Relaxed structures from a DFT study of W(C2H5) adsorbed on W(110)

They can include metastable forms and reference structures, such as a clean host or a free molecule. Learned potentials proposed many of the starting structures, and made any amorphous part.

A slab (C2H5W65), relaxed in rev-vdW-DF2 with the first 32 atoms held:
72
Lattice="10.9878 0 0 -3.6626 10.3594 0 0 0 25" pbc="T T F"
W 0 0 6
W 2.747 0 6
W 5.494 0 6
W 8.241 0 6
W -0.916 2.59 6
W 1.831 2.59 6
W 4.578 2.59 6
W 7.325 2.59 6
W -1.831 5.18 6
W 0.916 5.18 6
W 3.663 5.18 6
W 6.41 5.18 6
W -2.747 7.769 6
W 0 7.769 6
W 2.747 7.769 6
W 5.494 7.769 6
W 0.916 1.295 8.243
W 3.663 1.295 8.243
W 6.41 1.295 8.243
W 9.156 1.295 8.243
W 0 3.885 8.243
W 2.747 3.885 8.243
W 5.494 3.885 8.243
W 8.241 3.885 8.243
W -0.916 6.475 8.243
W 1.831 6.475 8.243
W 4.578 6.475 8.243
W 7.325 6.475 8.243
W -1.831 9.064 8.243
W 0.916 9.064 8.243
W 3.663 9.064 8.243
W 6.41 9.064 8.243
W 2.753 0.006 10.492
W 5.514 0.028 10.457
W -0.908 2.579 10.491
W 1.831 2.59 10.49
W 4.571 2.601 10.491
W 7.325 2.59 10.493
W 0.909 5.174 10.493
W 3.647 5.191 10.497
W 6.396 5.183 10.491
W 9.137 5.152 10.457
W 0 7.77 10.476
W 2.75 7.777 10.493
W 5.494 7.77 10.49
W 8.237 7.762 10.492
W -3.648 10.349 10.497
W 4.591 10.356 10.491
W 6.412 1.299 12.634
W 8.238 3.88 12.635
W -0.963 6.408 12.65
W 0.963 9.131 12.648
W 0.923 1.274 12.667
W 3.645 1.328 12.663
W 9.163 1.29 12.658
W 0.018 3.852 12.663
W 2.738 3.906 12.667
W 5.487 3.89 12.658
W 4.555 6.476 12.667
W 7.288 6.481 12.662
W 3.699 9.059 12.664
W 6.431 9.064 12.666
W 1.783 6.509 12.766
W -1.783 9.03 12.764
W -0.011 7.779 14.52
C -0.088 7.813 16.652
H -1.154 7.642 16.907
H 0.468 6.906 16.97
H -0.087 9.978 16.984
H 1.523 9.24 17.065
C 0.462 9.082 17.309
H 0.384 9.035 18.409

A slab (C2H5W65), relaxed in rev-vdW-DF2 with the first 32 atoms held:
72
Lattice="10.9878 0 0 -3.6626 10.3594 0 0 0 25" pbc="T T F"
W 0 0 6
W 2.747 0 6
W 5.494 0 6
W 8.241 0 6
W -0.916 2.59 6
W 1.831 2.59 6
W 4.578 2.59 6
W 7.325 2.59 6
W -1.831 5.18 6
W 0.916 5.18 6
W 3.663 5.18 6
W 6.41 5.18 6
W -2.747 7.769 6
W 0 7.769 6
W 2.747 7.769 6
W 5.494 7.769 6
W 0.916 1.295 8.243
W 3.663 1.295 8.243
W 6.41 1.295 8.243
W 9.156 1.295 8.243
W 0 3.885 8.243
W 2.747 3.885 8.243
W 5.494 3.885 8.243
W 8.241 3.885 8.243
W -0.916 6.475 8.243
W 1.831 6.475 8.243
W 4.578 6.475 8.243
W 7.325 6.475 8.243
W -1.831 9.064 8.243
W 0.916 9.064 8.243
W 3.663 9.064 8.243
W 6.41 9.064 8.243
W -0.001 0 10.489
W 2.74 0.007 10.493
W 5.496 0.001 10.496
W 1.822 2.597 10.495
W 4.57 2.595 10.494
W 7.313 2.566 10.463
W 10.064 2.581 10.485
W 0.917 5.194 10.487
W 3.661 5.18 10.491
W 6.415 5.172 10.5
W 9.144 5.184 10.481
W -2.74 7.768 10.498
W 0.021 7.795 10.453
W 2.757 7.767 10.49
W 5.512 7.757 10.495
W 4.582 10.351 10.49
W 6.411 1.296 12.642
W 4.58 6.463 12.646
W 0.917 9.066 12.637
W 6.422 9.062 12.648
W 0.912 1.311 12.669
W 3.659 1.294 12.667
W 9.172 1.279 12.662
W -0.036 3.883 12.713
W 2.723 3.876 12.668
W 5.47 3.872 12.656
W 8.226 3.853 12.687
W -0.888 6.517 12.669
W 1.85 6.461 12.666
W -1.831 9.098 12.657
W 3.672 9.058 12.653
W 7.346 6.458 12.813
W -1.744 5.21 14.573
H 6.688 6.945 14.757
C 7.503 6.297 15.233
H 6.941 5.497 15.746
H -2.529 8.174 15.803
C 8.354 7.143 16.173
H -1.569 6.771 16.263
H 7.965 7.136 17.202

A slab (C2H5W65), relaxed in rev-vdW-DF2 with the first 32 atoms held:
72
Lattice="10.9878 0 0 -3.6626 10.3594 0 0 0 25" pbc="T T F"
W 0 0 6
W 2.747 0 6
W 5.494 0 6
W 8.241 0 6
W -0.916 2.59 6
W 1.831 2.59 6
W 4.578 2.59 6
W 7.325 2.59 6
W -1.831 5.18 6
W 0.916 5.18 6
W 3.663 5.18 6
W 6.41 5.18 6
W -2.747 7.769 6
W 0 7.769 6
W 2.747 7.769 6
W 5.494 7.769 6
W 0.916 1.295 8.243
W 3.663 1.295 8.243
W 6.41 1.295 8.243
W 9.156 1.295 8.243
W 0 3.885 8.243
W 2.747 3.885 8.243
W 5.494 3.885 8.243
W 8.241 3.885 8.243
W -0.916 6.475 8.243
W 1.831 6.475 8.243
W 4.578 6.475 8.243
W 7.325 6.475 8.243
W -1.831 9.064 8.243
W 0.916 9.064 8.243
W 3.663 9.064 8.243
W 6.41 9.064 8.243
W 0 0 10.493
W 5.494 0 10.49
W 8.234 0.011 10.491
W 1.812 2.562 10.457
W 4.572 2.584 10.493
W 7.31 2.601 10.496
W 10.059 2.593 10.491
W -1.831 5.18 10.49
W 0.912 5.172 10.492
W 3.662 5.18 10.476
W 6.413 5.187 10.493
W -2.734 7.766 10.491
W 0.015 7.759 10.497
W 2.753 7.776 10.492
W 5.514 7.797 10.457
W -0.908 10.348 10.491
W 0.913 1.29 12.635
W 2.699 3.817 12.649
W 4.627 6.543 12.649
W 6.413 9.069 12.635
W 3.68 1.261 12.664
W 6.401 1.317 12.666
W 9.149 1.3 12.658
W -0.036 3.891 12.663
W 8.218 3.886 12.666
W -0.893 6.474 12.667
W 7.363 6.47 12.664
W 0.924 9.043 12.667
W -1.824 9.06 12.658
W 3.645 9.097 12.663
W 5.446 3.919 12.762
W 1.882 6.439 12.765
W 3.656 5.185 14.519
C 3.631 5.21 16.654
H 5.787 4.825 16.846
H 4.792 3.355 16.867
H 2.665 4.787 16.991
H 3.667 6.268 16.979
C 4.826 4.408 17.187
H 4.849 4.409 18.29

A slab (C2H5W65), relaxed in rev-vdW-DF2 with the first 32 atoms held:
72
Lattice="10.9878 0 0 -3.6626 10.3594 0 0 0 25" pbc="T T F"
W 0 0 6
W 2.747 0 6
W 5.494 0 6
W 8.241 0 6
W -0.916 2.59 6
W 1.831 2.59 6
W 4.578 2.59 6
W 7.325 2.59 6
W -1.831 5.18 6
W 0.916 5.18 6
W 3.663 5.18 6
W 6.41 5.18 6
W -2.747 7.769 6
W 0 7.769 6
W 2.747 7.769 6
W 5.494 7.769 6
W 0.916 1.295 8.243
W 3.663 1.295 8.243
W 6.41 1.295 8.243
W 9.156 1.295 8.243
W 0 3.885 8.243
W 2.747 3.885 8.243
W 5.494 3.885 8.243
W 8.241 3.885 8.243
W -0.916 6.475 8.243
W 1.831 6.475 8.243
W 4.578 6.475 8.243
W 7.325 6.475 8.243
W -1.831 9.064 8.243
W 0.916 9.064 8.243
W 3.663 9.064 8.243
W 6.41 9.064 8.243
W 5.48 0.01 10.495
W 8.228 0.003 10.492
W 1.829 2.59 10.477
W 4.579 2.596 10.495
W 7.324 2.59 10.49
W 10.066 2.581 10.487
W -1.817 5.17 10.496
W 0.925 5.186 10.491
W 3.684 5.208 10.455
W 6.422 5.177 10.49
W -2.74 7.76 10.492
W 0 7.768 10.49
W 2.74 7.78 10.491
W 5.495 7.771 10.493
W 7.31 10.336 10.461
W -0.921 10.354 10.493
W 4.58 6.477 12.633
W 6.408 9.062 12.638
W 0.874 1.229 12.659
W 6.385 1.296 12.666
W 9.124 1.303 12.66
W 2.79 3.944 12.652
W 5.531 3.881 12.664
W 8.256 3.884 12.666
W -0.912 6.455 12.666
W 1.812 6.498 12.665
W 7.329 6.471 12.66
W -1.816 9.03 12.662
W 0.906 9.086 12.664
W 3.655 9.07 12.656
W 3.619 1.327 12.754
W 0.043 3.847 12.762
W 1.768 2.662 14.543
H 2.424 0.996 15.759
C 1.689 2.897 16.671
C 2.264 1.496 16.783
H 0.66 3.001 17.04
H 2.324 3.697 17.071
H 3.269 1.464 17.224
H 1.599 0.788 17.295

A slab (C2H5W65), relaxed in rev-vdW-DF2 with the first 32 atoms held:
72
Lattice="10.9878 0 0 -3.6626 10.3594 0 0 0 25" pbc="T T F"
W 0 0 6
W 2.747 0 6
W 5.494 0 6
W 8.241 0 6
W -0.916 2.59 6
W 1.831 2.59 6
W 4.578 2.59 6
W 7.325 2.59 6
W -1.831 5.18 6
W 0.916 5.18 6
W 3.663 5.18 6
W 6.41 5.18 6
W -2.747 7.769 6
W 0 7.769 6
W 2.747 7.769 6
W 5.494 7.769 6
W 0.916 1.295 8.243
W 3.663 1.295 8.243
W 6.41 1.295 8.243
W 9.156 1.295 8.243
W 0 3.885 8.243
W 2.747 3.885 8.243
W 5.494 3.885 8.243
W 8.241 3.885 8.243
W -0.916 6.475 8.243
W 1.831 6.475 8.243
W 4.578 6.475 8.243
W 7.325 6.475 8.243
W -1.831 9.064 8.243
W 0.916 9.064 8.243
W 3.663 9.064 8.243
W 6.41 9.064 8.243
W -0.004 0.009 10.49
W 8.242 0 10.489
W 1.821 2.592 10.49
W 4.558 2.565 10.454
W 7.318 2.592 10.498
W 10.054 2.603 10.494
W 0.917 5.18 10.491
W 3.662 5.166 10.487
W 6.421 5.176 10.481
W 9.151 5.187 10.5
W -2.735 7.793 10.463
W 0.008 7.764 10.494
W 2.756 7.762 10.495
W 5.502 7.778 10.485
W -0.918 10.358 10.497
W 1.839 10.352 10.494
W 3.661 1.293 12.637
W 9.144 1.298 12.648
W -0.002 3.896 12.646
W -1.832 9.063 12.642
W 0.906 1.302 12.653
W 6.409 1.261 12.657
W 5.466 3.843 12.671
W 2.728 3.898 12.666
W -0.892 6.487 12.656
W 1.855 6.484 12.668
W 4.614 6.476 12.713
W 7.34 6.508 12.686
W 3.666 9.048 12.67
W 0.918 9.066 12.668
W 6.394 9.08 12.662
W 8.22 3.902 12.813
W 6.324 5.151 14.573
H 8.88 3.418 14.758
C 8.071 4.075 15.234
H 8.64 4.878 15.735
H 7.108 2.208 15.828
C 7.223 3.241 16.187
H 6.161 3.622 16.285
H 7.619 3.255 17.213
